Relaxed structures from a DFT study of one added water molecule (whole or as two hydroxyls) in amorphous In-Ga oxide (In:Ga = 2:1)

They can include metastable forms and reference structures, such as a clean host or a free molecule. Learned potentials proposed many of the starting structures, and made any amorphous part.

A periodic cell (Ga24H2In48O109), relaxed in r2SCAN:
183
Lattice="13.1454 0 0 0 13.1454 0 0 0 13.1454" pbc="T T T"
Ga 4.752 2.724 0.006
In 7.564 0.965 0.116
Ga 10.775 2.629 0.18
O 11.812 5.93 0.356
O 4.739 6.645 0.46
O 9.501 7.985 0.543
O 3.324 11.697 0.469
O 11.134 10.737 0.623
In 12.075 12.659 0.615
O 5.898 12.796 0.735
O 7.117 5.467 0.842
O 2.26 8.668 0.754
O 3.753 1.264 0.926
O 1.458 5.68 0.939
In 9.019 10.809 0.912
O 8.979 12.856 0.857
O 0.645 0.847 1.003
O 9.037 2.347 0.966
O 6.315 2.44 0.99
O 7.089 9.797 0.988
In 7.512 7.62 1.137
O 3.821 3.964 1.269
In 13 4.47 1.494
Ga 12.459 9.76 1.713
O 0.918 10.916 1.724
In 5.36 11.042 1.688
In 10.763 6.822 1.908
In 2.327 12.979 1.863
O 11.468 2.998 1.969
In 7.918 3.833 2.014
O 12.74 7.914 2.111
In 5.252 5.635 2.268
O 4.361 9.389 2.408
In 5.335 1.129 2.471
O 11.457 0.031 2.572
In 9.29 0.78 2.615
O 9.274 5.423 2.663
In 2.323 9.566 2.766
In 12.899 1.631 2.909
O 1.13 3.329 2.885
Ga 2.92 3.679 2.852
O 6.575 7.238 2.896
O 9.273 11.253 2.978
O 4.074 12.499 3.101
O 6.234 4.08 3.225
O 12.136 5.522 3.228
O 7.114 0.742 3.425
O 9.913 8.035 3.367
O 11.854 10.185 3.449
O 8.977 2.728 3.64
O 1.424 0.456 3.727
O 3.973 2.335 3.741
O 3.673 5.184 3.674
Ga 0.233 6.91 3.721
O 6.206 11.007 3.728
In 10.555 4.078 3.837
O 1.837 7.932 3.91
Ga 10.909 11.777 3.936
In 5.629 8.776 4.08
In 8.501 6.83 4.373
O 1.562 10.672 4.508
O 9.662 0.181 4.642
O 12.011 2.601 4.613
In 8.108 10.826 4.622
Ga 4.664 11.595 4.639
Ga 10.877 8.963 4.653
O 1.23 5.689 4.822
O 7.584 8.751 4.936
Ga 0.819 12.268 4.928
In 5.207 3.822 4.994
In 7.987 1.575 5.148
Ga 2.945 6.485 5.063
O 4.664 7.268 5.104
O 12.413 7.836 5.125
O 12.192 12.51 5.219
In 3.056 1.259 5.338
O 4.222 9.948 5.258
In 0.352 3.911 5.376
O 10.175 10.582 5.402
O 9.823 5.282 5.463
O 7.134 5.761 5.487
In 1.004 9.096 5.765
In 11.124 1.073 5.967
O 4.289 12.717 6.033
O 1.954 2.896 6.072
O 6.851 3.088 6.098
O 9.868 8.004 6.122
O 4.156 5.19 6.343
O 1.702 13.046 6.403
O 4.494 2.299 6.549
Ga 5.721 6.401 6.477
In 11.291 6.521 6.501
O 2.389 7.693 6.538
O 7.5 10.82 6.618
O 9.553 2.418 6.66
In 8.26 4.459 6.838
O 12.316 4.779 6.84
O 7.295 0.611 6.926
O 12.57 9.92 7.028
In 8.207 8.902 7.145
In 3.995 9.032 7.114
O 12.442 1.944 7.349
O 6 8.101 7.286
In 10.826 11.077 7.365
Ga 3.098 12.001 7.413
O 2.101 10.362 7.486
In 3.218 3.771 7.569
O 10.235 13.038 7.589
Ga 6.046 2.049 7.678
H 1.484 7.473 7.845
In 6.391 12.043 7.799
Ga 8.886 1.181 8.039
O 6.528 5.405 7.957
In 0.84 0.921 8.142
O 4.586 11.017 8.133
In 11.32 3.487 8.204
O 9.594 4.736 8.482
Ga 0.5 10.34 8.485
O 11.316 7.053 8.581
O 7.622 2.516 8.681
O 9.472 10.118 8.667
O 8.298 7.559 8.827
O 1.194 7.719 8.773
O 0.055 12.111 8.832
O 5.445 0.645 8.935
O 2.049 2.524 8.934
O 2.687 13.081 8.894
O 4.824 3.229 8.98
O 2.337 5.132 8.983
Ga 9.669 6.431 9.214
O 4.038 8.485 9.171
O 10.136 1.959 9.401
In 6.243 7.743 9.354
O 7.751 12.464 9.415
Ga 5.88 4.627 9.48
Ga 12.694 7.648 9.649
O 12.55 4.071 9.826
In 2.924 6.908 9.813
Ga 1.225 3.954 9.876
O 12.777 9.493 9.893
O 6.431 9.732 9.919
In 3.719 1.578 9.981
H 10.017 9.088 9.994
Ga 8.943 11.23 10.11
In 4.318 10.377 10.2
O 5.127 6.22 10.265
O 0.134 1.142 10.408
Ga 6.442 0.264 10.496
In 11.273 0.629 10.495
In 8.626 3.084 10.501
In 1.348 12.437 10.529
O 10.653 11.836 10.569
O 7.233 4.577 10.721
O 2.333 10.618 10.838
O 10.268 8.884 10.937
O 9.883 6.171 11.017
O 12.988 6.636 11.136
O 7.805 1.253 11.28
O 5.324 12.025 11.268
O 2.584 0.616 11.642
O 1.942 3.602 11.552
In 11.656 4.996 11.557
In 11.761 10.309 11.568
O 5.073 1.438 11.681
O 10.109 3.583 11.873
O 2.631 6.986 11.855
Ga 9.269 7.635 11.888
O 8.467 10.809 11.881
O 4.696 4.168 11.993
O 7.366 7.655 12.024
In 6.679 9.828 11.978
In 6.177 5.678 12.154
O 4.653 9.366 12.184
O 0.09 11.822 12.151
In 0.872 1.917 12.271
O 11.273 0.99 12.572
Ga 4.283 13.052 12.618
O 12.622 3.398 12.815
In 2.939 5.049 12.761
In 1.692 10.443 12.846
O 12.984 9.204 12.909
Ga 3.74 8.05 13.025
In 0.488 7.257 13.116

A periodic cell (Ga24H2In48O109), relaxed in HSE06:
183
Lattice="13.1454 0 0 0 13.1454 0 0 0 13.1454" pbc="T T T"
Ga 4.744 2.726 0.014
In 7.539 0.981 0.134
Ga 10.768 2.63 0.18
O 11.803 5.917 0.354
O 4.731 6.638 0.456
O 3.296 11.717 0.475
O 9.5 7.929 0.551
O 11.127 10.751 0.615
In 12.084 12.663 0.607
O 2.268 8.668 0.736
O 5.882 12.79 0.743
O 7.104 5.462 0.846
O 3.754 1.266 0.941
O 1.434 5.685 0.904
In 9.012 10.844 0.913
O 8.924 12.877 0.901
O 0.647 0.845 0.995
O 6.298 2.438 1.008
O 9.021 2.371 0.968
O 7.102 9.792 0.991
In 7.519 7.604 1.14
O 3.807 3.963 1.263
In 12.998 4.467 1.484
Ga 12.443 9.761 1.706
O 0.909 10.885 1.727
In 5.376 11.042 1.702
In 10.762 6.804 1.912
In 2.338 13.002 1.864
O 11.468 2.997 1.968
In 7.905 3.844 2.031
O 12.719 7.916 2.106
In 5.238 5.648 2.269
O 4.343 9.435 2.448
O 11.452 0.045 2.548
In 5.329 1.121 2.479
In 9.295 0.822 2.614
O 9.27 5.42 2.667
O 1.132 3.322 2.845
Ga 2.919 3.682 2.849
In 2.304 9.559 2.752
In 12.9 1.635 2.903
O 6.553 7.255 2.876
O 9.267 11.231 2.982
O 4.08 12.507 3.105
O 6.224 4.111 3.235
O 12.135 5.523 3.213
O 7.11 0.784 3.429
O 9.921 8.014 3.374
O 11.836 10.19 3.438
O 8.98 2.745 3.644
O 3.653 5.2 3.65
O 1.424 0.455 3.715
Ga 0.216 6.916 3.721
O 6.206 11.01 3.738
O 3.969 2.341 3.752
In 10.562 4.08 3.831
O 1.822 7.933 3.897
Ga 10.899 11.789 3.918
In 5.615 8.769 4.089
In 8.51 6.827 4.37
O 1.556 10.671 4.514
O 9.677 0.207 4.619
O 12.033 2.618 4.61
Ga 10.876 8.969 4.641
In 8.103 10.789 4.613
Ga 4.652 11.586 4.636
O 1.219 5.691 4.816
O 7.572 8.737 4.932
Ga 0.824 12.277 4.926
In 5.213 3.799 4.993
Ga 2.93 6.505 5.031
In 7.997 1.572 5.149
O 4.657 7.251 5.089
O 12.411 7.846 5.132
O 12.195 12.535 5.177
O 4.255 9.946 5.291
In 3.056 1.267 5.351
In 0.36 3.919 5.399
O 9.835 5.288 5.446
O 10.168 10.586 5.389
O 7.156 5.781 5.493
In 0.993 9.11 5.767
In 11.141 1.077 5.959
O 4.256 12.711 6.019
O 1.969 2.913 6.076
O 6.868 3.084 6.096
O 9.869 8.012 6.122
O 4.181 5.163 6.325
O 1.691 13.064 6.407
O 4.512 2.291 6.547
Ga 5.718 6.388 6.464
In 11.282 6.521 6.495
O 2.382 7.718 6.52
O 9.565 2.412 6.642
O 7.516 10.803 6.619
In 8.267 4.469 6.817
O 12.309 4.784 6.835
O 7.306 0.603 6.93
O 12.564 9.979 7.017
In 8.2 8.883 7.134
In 3.982 9.042 7.131
O 5.976 8.082 7.285
In 10.772 11.064 7.348
O 12.441 1.94 7.363
Ga 3.105 12.008 7.424
O 2.097 10.378 7.501
In 3.247 3.761 7.57
O 10.236 13.034 7.563
Ga 6.065 2.039 7.683
H 1.482 7.464 7.846
In 6.418 12.029 7.807
O 6.541 5.388 7.944
Ga 8.914 1.199 8.018
O 4.599 11.027 8.146
In 0.845 0.926 8.157
In 11.338 3.495 8.211
O 9.622 4.76 8.424
Ga 0.482 10.384 8.476
O 11.321 7.069 8.566
O 7.644 2.499 8.686
O 9.469 10.12 8.68
O 8.292 7.552 8.806
O 1.205 7.659 8.78
O 5.46 0.644 8.938
O 2.065 2.519 8.938
O 0.081 12.14 8.87
O 2.692 13.09 8.897
O 4.844 3.222 8.977
O 2.378 5.112 8.986
Ga 9.676 6.437 9.193
O 4.029 8.486 9.174
In 6.241 7.74 9.337
O 10.149 1.951 9.405
O 7.729 12.421 9.441
Ga 5.907 4.619 9.47
Ga 12.702 7.648 9.639
O 12.57 4.088 9.819
In 2.945 6.891 9.804
Ga 1.246 3.95 9.873
O 12.79 9.493 9.875
O 6.417 9.7 9.949
In 3.739 1.567 9.977
H 10.017 9.081 10.019
Ga 8.951 11.223 10.132
In 4.327 10.372 10.219
O 5.162 6.215 10.256
O 0.129 1.147 10.438
Ga 6.435 0.238 10.503
In 11.279 0.631 10.516
In 8.616 3.04 10.522
O 10.658 11.841 10.583
In 1.369 12.449 10.551
O 7.234 4.54 10.734
O 2.354 10.641 10.867
O 9.897 6.171 10.99
O 10.261 8.893 10.96
O 12.956 6.653 11.143
O 7.784 1.232 11.301
O 5.291 12.039 11.265
O 2.586 0.641 11.64
O 1.925 3.621 11.563
In 11.66 4.986 11.555
In 11.778 10.31 11.556
O 5.06 1.444 11.694
O 2.648 6.968 11.832
O 10.114 3.572 11.858
Ga 9.288 7.609 11.897
O 8.454 10.804 11.896
O 4.69 4.173 12.007
O 7.385 7.632 12.042
In 6.699 9.772 11.991
In 6.178 5.657 12.157
O 4.671 9.36 12.197
O 0.094 11.817 12.154
In 0.883 1.931 12.275
O 11.233 0.975 12.586
Ga 4.276 13.054 12.625
O 12.611 3.385 12.816
In 2.937 5.053 12.764
O 12.979 9.205 12.905
In 1.69 10.445 12.857
Ga 3.737 8.037 13
In 0.459 7.258 13.113

A periodic cell (Ga24H2In48O109), relaxed in r2SCAN:
183
Lattice="13.1454 0 0 0 13.1454 0 0 0 13.1454" pbc="T T T"
Ga 4.786 2.73 0.036
In 7.585 0.886 0.114
Ga 10.773 2.618 0.167
O 11.846 5.974 0.322
O 4.687 6.573 0.473
O 9.63 8.2 0.542
O 3.36 11.718 0.497
O 11.245 10.739 0.625
In 12.05 12.702 0.608
O 2.315 8.682 0.816
O 8.991 12.672 0.756
O 5.913 12.795 0.763
O 7.113 5.383 0.882
O 1.486 5.678 0.943
O 7.177 9.818 0.936
O 0.638 0.899 1.014
O 3.763 1.253 0.956
O 9.073 2.208 0.994
O 6.354 2.396 1.014
In 9.168 10.606 1.003
In 7.713 7.493 1.122
O 3.831 3.935 1.254
In 13.02 4.477 1.447
In 5.439 10.998 1.644
Ga 12.551 9.789 1.695
O 0.994 10.933 1.767
In 10.821 6.859 1.881
In 2.317 12.987 1.871
O 11.482 3.031 1.957
In 7.927 3.76 2.024
O 12.785 7.94 2.06
In 5.306 5.666 2.305
O 4.435 9.382 2.417
In 5.337 1.086 2.479
O 11.444 0.031 2.583
In 9.246 0.629 2.595
O 9.306 5.433 2.616
Ga 2.93 3.672 2.816
In 2.404 9.581 2.786
In 12.888 1.643 2.888
O 6.681 7.264 2.856
O 1.129 3.356 2.975
O 9.284 11.298 3.003
O 4.065 12.505 3.13
O 12.172 5.53 3.195
O 6.251 4.077 3.26
O 9.906 8.057 3.314
O 7.13 0.71 3.43
O 11.875 10.186 3.427
O 8.998 2.705 3.629
O 3.67 5.165 3.644
O 1.407 0.47 3.743
Ga 0.265 6.907 3.676
O 6.236 11.014 3.724
O 3.958 2.335 3.766
In 10.562 4.082 3.827
O 1.875 7.913 3.881
Ga 10.94 11.759 3.948
In 5.696 8.777 4.08
In 8.553 6.82 4.378
O 1.588 10.677 4.52
O 12.018 2.567 4.616
Ga 10.888 8.945 4.615
Ga 4.675 11.581 4.637
O 9.653 0.16 4.671
In 8.118 10.851 4.661
O 1.247 5.704 4.857
O 4.73 7.18 4.947
Ga 0.827 12.268 4.931
In 5.189 3.811 5
Ga 2.977 6.512 4.99
O 12.433 7.851 5.044
O 7.635 8.746 4.957
In 7.995 1.581 5.142
In 3.057 1.263 5.349
In 0.394 3.889 5.279
O 4.257 9.927 5.255
O 12.193 12.463 5.267
O 10.193 10.563 5.385
O 9.854 5.281 5.466
O 7.16 5.787 5.505
In 0.995 9.082 5.716
In 11.119 1.059 5.964
O 4.268 12.717 6.031
O 6.838 3.069 6.106
O 9.927 7.978 6.079
O 1.827 2.789 6.308
O 4.104 5.207 6.313
Ga 5.695 6.403 6.442
O 1.667 13.06 6.416
In 11.39 6.549 6.546
O 2.444 7.739 6.502
O 4.448 2.338 6.589
O 7.432 10.775 6.618
O 9.551 2.416 6.655
In 8.242 4.477 6.834
O 12.28 4.653 6.778
O 7.304 0.579 6.936
In 8.267 8.884 7.128
O 12.626 9.88 7.06
H 1.274 7.003 7.18
In 3.968 9.103 7.158
O 5.874 8.094 7.256
In 10.912 11.079 7.309
Ga 3.089 12.047 7.428
O 12.324 1.831 7.469
O 2.116 10.407 7.467
H 0.328 5.784 7.564
O 0.387 6.758 7.597
O 10.25 13.017 7.641
Ga 6.03 2.04 7.696
In 3.247 3.893 7.668
In 6.401 12.017 7.834
O 6.451 5.376 7.931
Ga 8.894 1.194 8.015
In 1.028 1.332 7.989
In 11.258 3.48 8.211
O 4.557 11.06 8.187
Ga 0.618 10.08 8.521
O 9.531 10.088 8.493
O 9.485 4.673 8.56
O 11.132 6.928 8.622
O 7.6 2.448 8.695
O 2.569 0.044 8.838
O 8.172 7.542 8.776
O 5.431 0.633 8.96
O 4.84 3.247 9.009
O 2.256 5.332 9.048
O 2.119 2.728 9.083
O 3.854 8.484 9.209
Ga 9.479 6.389 9.283
In 6.106 7.695 9.297
O 10.103 1.957 9.412
Ga 5.875 4.663 9.525
O 12.914 11.344 9.511
O 7.687 12.222 9.534
O 0.668 8.576 9.569
O 12.498 4.033 9.834
In 2.322 7.252 9.813
Ga 12.254 7.605 9.903
Ga 1.179 4.155 9.996
O 6.348 9.646 9.958
Ga 9.004 10.983 10.011
In 3.746 1.644 10.056
O 0.117 1.066 10.248
In 4.341 10.363 10.27
In 11.247 0.567 10.396
O 5.187 6.216 10.354
Ga 6.444 0.194 10.506
In 8.596 3.035 10.509
In 1.348 12.451 10.479
O 7.282 4.57 10.702
O 10.48 11.857 10.75
O 11.104 8.719 10.872
O 2.387 10.681 10.871
O 9.86 6.387 11.083
O 13.12 6.435 11.062
O 7.806 1.188 11.275
O 5.297 12.039 11.3
In 11.968 10.485 11.448
O 2.559 0.664 11.625
O 1.889 3.663 11.627
In 11.565 5.006 11.566
O 8.79 9.927 11.594
O 5.085 1.44 11.726
Ga 9.529 8.098 11.779
O 10.016 3.63 11.936
O 2.597 7.051 11.874
O 4.743 4.148 11.994
In 6.741 9.571 11.989
O 7.433 7.551 12.144
In 0.8 1.906 12.195
In 6.247 5.678 12.163
O 0.195 11.929 12.245
O 4.679 9.397 12.292
O 11.341 1.023 12.491
Ga 4.29 13.064 12.644
In 3.01 5.093 12.749
O 12.577 3.402 12.784
O 13.14 9.254 12.816
In 1.784 10.468 12.877
In 0.546 7.27 13.077
Ga 3.764 8.038 13.059

A periodic cell (Ga24H2In48O109), relaxed in HSE06:
183
Lattice="13.1454 0 0 0 13.1454 0 0 0 13.1454" pbc="T T T"
Ga 4.769 2.732 0.048
In 7.556 0.901 0.139
Ga 10.758 2.618 0.18
O 11.831 5.958 0.321
O 4.662 6.562 0.482
O 9.63 8.162 0.538
O 3.332 11.735 0.506
O 11.224 10.752 0.629
In 12.072 12.701 0.622
O 2.326 8.692 0.8
O 8.934 12.695 0.817
O 5.895 12.789 0.774
O 7.09 5.369 0.891
O 1.454 5.683 0.913
O 7.199 9.844 0.918
O 0.641 0.903 1.012
O 3.759 1.245 0.973
O 9.046 2.238 1.003
O 6.329 2.393 1.036
In 9.159 10.645 1.038
In 7.736 7.447 1.121
O 3.783 3.911 1.241
In 13.011 4.476 1.44
Ga 12.537 9.788 1.687
In 5.47 10.993 1.655
O 0.982 10.913 1.77
In 10.82 6.851 1.88
In 2.324 13.002 1.877
O 11.477 3.035 1.96
In 7.9 3.77 2.048
O 12.764 7.94 2.057
In 5.292 5.701 2.322
In 5.327 1.074 2.487
O 4.423 9.437 2.46
O 11.441 0.045 2.573
In 9.249 0.677 2.602
O 9.293 5.446 2.612
Ga 2.921 3.674 2.82
O 6.668 7.295 2.83
In 2.388 9.576 2.768
In 12.888 1.651 2.886
O 1.12 3.358 2.961
O 9.28 11.283 3.031
O 12.164 5.535 3.18
O 4.064 12.528 3.154
O 6.229 4.115 3.272
O 9.913 8.048 3.315
O 7.128 0.755 3.433
O 11.862 10.196 3.417
O 8.992 2.732 3.638
O 3.645 5.184 3.613
O 1.398 0.467 3.727
Ga 0.253 6.911 3.672
O 6.242 11.023 3.735
O 3.952 2.345 3.781
In 10.561 4.091 3.815
O 1.863 7.915 3.859
Ga 10.935 11.773 3.943
In 5.688 8.774 4.095
In 8.567 6.828 4.381
O 1.588 10.675 4.521
O 9.672 0.195 4.65
O 12.03 2.583 4.612
Ga 10.894 8.955 4.599
Ga 4.67 11.575 4.638
In 8.114 10.82 4.667
O 1.239 5.701 4.839
O 4.732 7.157 4.915
Ga 0.834 12.273 4.925
In 5.196 3.788 5.005
Ga 2.967 6.525 4.954
O 12.435 7.862 5.042
O 7.628 8.737 4.965
In 8.006 1.579 5.148
O 12.198 12.481 5.247
In 0.4 3.892 5.289
O 4.295 9.928 5.29
In 3.074 1.263 5.359
O 9.869 5.288 5.45
O 10.197 10.566 5.385
O 7.185 5.806 5.506
In 0.99 9.09 5.708
In 11.135 1.07 5.957
O 4.258 12.71 6.032
O 6.857 3.066 6.104
O 9.938 7.98 6.066
O 1.842 2.798 6.306
O 4.122 5.179 6.295
Ga 5.694 6.387 6.425
O 1.676 13.075 6.405
In 11.389 6.547 6.535
O 2.441 7.755 6.469
O 4.466 2.332 6.592
O 9.563 2.413 6.649
O 7.453 10.762 6.629
In 8.252 4.487 6.812
O 12.282 4.656 6.777
O 7.309 0.572 6.941
H 1.27 6.995 7.148
In 8.309 8.887 7.125
O 12.647 9.922 7.056
In 3.953 9.104 7.173
O 5.821 8.058 7.257
In 10.915 11.088 7.293
Ga 3.101 12.05 7.44
O 12.338 1.836 7.47
H 0.321 5.778 7.52
O 2.131 10.416 7.479
O 0.394 6.747 7.564
O 10.251 13.017 7.597
Ga 6.048 2.029 7.701
In 3.269 3.89 7.67
In 6.419 12.004 7.838
O 6.468 5.348 7.91
Ga 8.916 1.198 8.002
In 1.044 1.343 7.969
In 11.269 3.481 8.214
O 4.572 11.069 8.204
O 9.509 4.694 8.511
Ga 0.633 10.075 8.526
O 9.553 10.098 8.483
O 11.139 6.955 8.601
O 7.617 2.422 8.704
O 8.168 7.537 8.738
O 2.549 0.048 8.836
O 5.439 0.635 8.97
O 4.847 3.245 9.01
O 2.258 5.33 9.039
O 2.131 2.723 9.078
O 3.839 8.491 9.217
Ga 9.491 6.399 9.255
In 6.106 7.696 9.278
O 10.111 1.943 9.42
Ga 5.909 4.652 9.509
O 0.681 8.546 9.536
O 12.951 11.318 9.548
O 7.673 12.184 9.55
O 12.504 4.046 9.828
In 2.332 7.242 9.808
Ga 12.256 7.605 9.899
Ga 1.186 4.149 9.984
O 6.329 9.617 9.985
Ga 9.018 10.97 10.011
In 3.759 1.637 10.055
O 0.101 1.062 10.304
O 5.236 6.206 10.335
In 4.344 10.359 10.29
Ga 6.441 0.168 10.511
In 11.237 0.588 10.464
In 8.587 2.992 10.528
In 1.351 12.46 10.495
O 7.276 4.519 10.723
O 10.493 11.856 10.736
O 11.13 8.729 10.876
O 2.401 10.702 10.897
O 9.874 6.4 11.052
O 13.091 6.441 11.075
O 7.785 1.163 11.301
O 5.267 12.054 11.299
In 11.979 10.495 11.444
O 2.558 0.681 11.616
O 1.873 3.68 11.624
In 11.565 4.993 11.568
O 8.789 9.884 11.561
O 5.065 1.449 11.743
Ga 9.568 8.097 11.783
O 10.028 3.61 11.918
O 2.597 7.039 11.859
O 4.729 4.157 12.014
In 6.755 9.512 11.998
In 0.825 1.921 12.203
In 6.239 5.654 12.165
O 7.418 7.513 12.174
O 4.697 9.384 12.303
O 0.19 11.924 12.259
O 11.273 0.997 12.541
Ga 4.28 13.066 12.653
O 12.569 3.38 12.792
In 2.998 5.093 12.758
O 13.135 9.257 12.826
In 1.779 10.473 12.886
Ga 3.758 8.026 13.037
In 0.523 7.271 13.066
